Relaxed structures: P63mc ZnO(10-10) on P42/nmc ZrO2(001)

3 cells of ZnO(10-10) on 4 of ZrO2(001), with [0001] along [110]; the film is strained by +4.9% and −2.2% in the plane and −1.9% along its normal. The learned potential PET-MAD placed the film on the substrate, for up to three pairs of terminations. DFT then relaxed up to 6 Å on each side of the interface, with the rest of the substrate held and the rest of the film rigid, and the same atoms of each slab alone.

The interface (104 O, 48 Zn and 28 Zr atoms), relaxed in r2SCAN+rVV10:
180
Lattice="3.5958 3.5958 0 -7.1917 7.1917 0 0 0 53.76" pbc="T T F"
O -1.817 3.603 7.236
O 1.779 3.603 7.236
O -5.412 7.199 7.236
O -1.817 7.199 7.236
Zr 1.781 1.804 8.184
Zr -1.815 5.4 8.184
Zr 1.781 5.4 8.184
Zr -1.815 8.995 8.184
O -0.016 1.808 9.121
O -3.612 5.404 9.121
O -0.016 5.404 9.121
O -3.612 9 9.121
O -1.815 3.605 9.853
O 1.781 3.605 9.853
O -5.41 7.201 9.853
O -1.815 7.201 9.853
Zr -0.019 3.597 10.823
Zr 3.577 3.597 10.823
Zr -3.615 7.193 10.823
Zr -0.019 7.193 10.823
O -0.007 1.799 11.829
O -3.602 5.395 11.829
O -0.006 5.395 11.829
O -3.602 8.991 11.829
O -1.799 3.596 12.433
O 1.796 3.596 12.433
O -5.395 7.192 12.433
O -1.799 7.192 12.433
Zr -1.798 1.798 13.443
Zr 1.798 1.798 13.443
Zr -5.394 5.394 13.443
Zr -1.798 5.394 13.443
O 0 1.798 14.484
O -3.596 5.394 14.484
O 0 5.394 14.484
O -3.596 8.99 14.484
O -1.798 3.596 15.002
O 1.798 3.596 15.002
O -5.394 7.192 15.002
O -1.798 7.192 15.002
Zr 0 0 16.043
Zr -3.596 3.596 16.043
Zr 0 3.596 16.043
Zr -3.596 7.192 16.043
O 0 1.798 17.084
O -3.596 5.394 17.084
O 0 5.394 17.084
O -3.596 8.99 17.084
O -1.798 3.596 17.603
O 1.798 3.596 17.603
O -5.394 7.192 17.603
O -1.798 7.192 17.603
Zr -1.798 1.798 18.644
Zr 1.798 1.798 18.644
Zr -5.394 5.394 18.644
Zr -1.798 5.394 18.644
O 0.007 5.555 19.591
O -3.578 9.259 19.562
O -0.009 1.732 19.68
O -3.619 5.292 19.677
O 1.721 3.586 20.348
O -1.72 3.689 20.311
O -1.931 7.121 20.297
O -5.288 7.274 20.269
Zr -0.018 7.146 21.101
Zr -7.135 7.163 21.177
Zr 0.005 3.539 21.433
Zr -3.642 6.982 21.463
O 0.248 5.461 22.147
O -3.541 8.939 22.109
O -4.104 5.144 22.223
O -0.351 1.695 22.265
O -5.479 7.241 23.035
O 1.357 3.414 23.23
O -1.688 3.852 23.297
O -2.32 6.827 23.273
Zr -2.074 8.839 23.714
Zr 1.627 5.443 23.763
Zr 1.51 1.71 24.244
Zr -2.079 5.295 24.672
O 0.015 5.869 24.849
O -3.715 9.113 24.816
O -0.399 1.265 24.928
O -4.154 5.042 25.014
O 1.56 2.057 26.425
Zn 3.06 3.429 26.399
O -1.2 4.303 26.442
O -2.911 6.778 26.536
Zn -1.65 8.249 26.686
Zn 0.394 5.701 26.757
Zn -0.142 2.732 27.232
Zn -4.614 7.649 27.218
O -6.103 6.311 27.343
O 2.053 4.921 27.4
Zn -2.498 5.194 27.645
O -0.215 7.327 27.637
O 0.309 3.147 29.178
O -4.404 8.035 29.189
Zn -3.01 9.457 29.213
Zn 1.74 4.532 29.28
O -2.048 5.579 29.474
Zn -0.661 6.978 29.487
Zn 1.172 1.605 30.095
O 3.359 3.797 30.133
O -1.47 8.64 30.15
Zn -1.214 3.919 30.162
O 0.976 6.131 30.162
Zn -3.686 6.463 30.154
O 1.539 1.988 32.044
Zn 2.942 3.388 32.023
O -0.858 4.386 32.044
Zn 0.545 5.785 32.023
O -3.256 6.783 32.044
Zn -1.853 8.182 32.023
Zn -0.054 2.789 32.894
O 2.14 4.985 32.874
Zn -2.452 5.186 32.894
O -0.257 7.382 32.874
Zn -4.849 7.583 32.894
O -2.654 9.78 32.874
O 0.34 3.187 34.788
Zn 1.743 4.586 34.768
O -2.057 5.584 34.788
Zn -0.654 6.984 34.768
O -4.454 7.982 34.788
Zn -3.051 9.381 34.768
Zn 1.144 1.591 35.639
O 3.339 3.786 35.619
Zn -1.253 3.988 35.639
O 0.942 6.184 35.619
Zn -3.65 6.385 35.639
O -1.456 8.581 35.619
O 1.539 1.988 37.533
Zn 2.942 3.388 37.513
O -0.858 4.386 37.533
Zn 0.545 5.785 37.513
O -3.256 6.783 37.533
Zn -1.853 8.182 37.513
Zn -0.054 2.789 38.384
O 2.14 4.985 38.364
Zn -2.452 5.186 38.384
O -0.257 7.382 38.364
Zn -4.849 7.583 38.384
O -2.654 9.78 38.364
O 0.34 3.187 40.278
Zn 1.743 4.586 40.257
O -2.057 5.584 40.278
Zn -0.654 6.984 40.257
O -4.454 7.982 40.278
Zn -3.051 9.381 40.257
Zn 1.144 1.591 41.128
O 3.339 3.786 41.109
Zn -1.253 3.988 41.128
O 0.942 6.184 41.109
Zn -3.65 6.385 41.128
O -1.456 8.581 41.109
O 1.55 1.999 43.016
Zn 2.956 3.404 43.02
O -0.848 4.396 43.016
Zn 0.558 5.802 43.02
O -3.245 6.793 43.016
Zn -1.839 8.199 43.02
Zn -0.061 2.786 43.806
O 2.143 4.989 43.843
Zn -2.458 5.183 43.806
O -0.254 7.387 43.843
Zn -4.855 7.58 43.806
O -2.651 9.784 43.843
O 0.351 3.2 45.74
O -2.046 5.597 45.74
O -4.443 7.994 45.74
Zn 1.75 4.6 45.824
Zn -0.647 6.998 45.824
Zn -3.045 9.395 45.824
Zn 1.043 1.493 46.267
Zn -1.354 3.89 46.267
Zn -3.751 6.287 46.267
O 3.335 3.789 46.524
O 0.937 6.186 46.524
O -1.46 8.583 46.524

The strained slab of P63mc ZnO(10-10) alone (48 O and 48 Zn atoms), relaxed in r2SCAN+rVV10:
96
Lattice="3.5958 3.5958 0 -7.1917 7.1917 0 0 0 33.6" pbc="T T F"
O 1.522 1.997 6.852
O -0.876 4.394 6.851
O -3.273 6.792 6.851
Zn 2.826 3.297 7.109
Zn 0.429 5.694 7.109
Zn -1.968 8.091 7.109
Zn -0.064 2.808 7.552
O 2.133 5.003 7.637
Zn -2.46 5.207 7.552
O -0.263 7.401 7.637
Zn -4.858 7.603 7.553
O -2.66 9.798 7.637
O 0.329 3.197 9.532
O -2.068 5.596 9.532
O -4.465 7.992 9.532
Zn 1.721 4.59 9.571
Zn -0.677 6.988 9.57
Zn -3.074 9.384 9.571
Zn 1.141 1.612 10.357
O 3.33 3.802 10.361
Zn -1.256 4.01 10.357
O 0.932 6.2 10.361
Zn -3.653 6.407 10.357
O -1.464 8.597 10.36
Zn 2.927 3.395 12.247
Zn 0.53 5.793 12.247
Zn -1.867 8.19 12.247
O 1.524 1.996 12.268
O -0.873 4.394 12.268
O -3.27 6.791 12.268
Zn -0.069 2.797 13.118
O 2.125 4.993 13.099
Zn -2.466 5.194 13.118
O -0.272 7.39 13.099
Zn -4.864 7.591 13.118
O -2.669 9.787 13.099
O 0.326 3.195 15.013
Zn 1.728 4.594 14.992
O -2.072 5.592 15.013
Zn -0.669 6.991 14.992
O -4.469 7.989 15.013
Zn -3.066 9.388 14.992
O 3.324 3.794 15.844
O 0.927 6.191 15.844
O -1.47 8.589 15.844
Zn 1.129 1.598 15.863
Zn -1.268 3.995 15.863
Zn -3.665 6.393 15.863
Zn 2.927 3.395 17.737
Zn 0.53 5.793 17.737
Zn -1.867 8.19 17.737
O 1.524 1.996 17.758
O -0.873 4.394 17.758
O -3.27 6.791 17.758
Zn -0.069 2.797 18.608
O 2.125 4.993 18.588
Zn -2.466 5.194 18.608
O -0.272 7.39 18.588
Zn -4.864 7.591 18.608
O -2.669 9.787 18.588
O 0.326 3.195 20.502
Zn 1.728 4.594 20.482
O -2.072 5.592 20.502
Zn -0.669 6.991 20.482
O -4.469 7.989 20.502
Zn -3.066 9.388 20.482
O 3.324 3.794 21.333
O 0.927 6.191 21.333
O -1.47 8.589 21.333
Zn 1.129 1.598 21.353
Zn -1.268 3.995 21.353
Zn -3.665 6.393 21.353
O 1.535 2.007 23.24
Zn 2.941 3.412 23.244
O -0.862 4.404 23.24
Zn 0.544 5.809 23.244
O -3.26 6.801 23.24
Zn -1.854 8.207 23.244
Zn -0.075 2.793 24.03
Zn -2.473 5.191 24.03
Zn -4.87 7.588 24.03
O 2.128 4.997 24.067
O -0.269 7.394 24.067
O -2.666 9.791 24.067
O 0.337 3.207 25.964
Zn 1.735 4.608 26.048
O -2.061 5.605 25.964
Zn -0.662 7.005 26.048
O -4.458 8.002 25.964
Zn -3.059 9.402 26.048
Zn 1.028 1.5 26.492
Zn -1.369 3.897 26.492
Zn -3.766 6.295 26.492
O 3.32 3.796 26.749
O 0.923 6.194 26.749
O -1.475 8.591 26.749
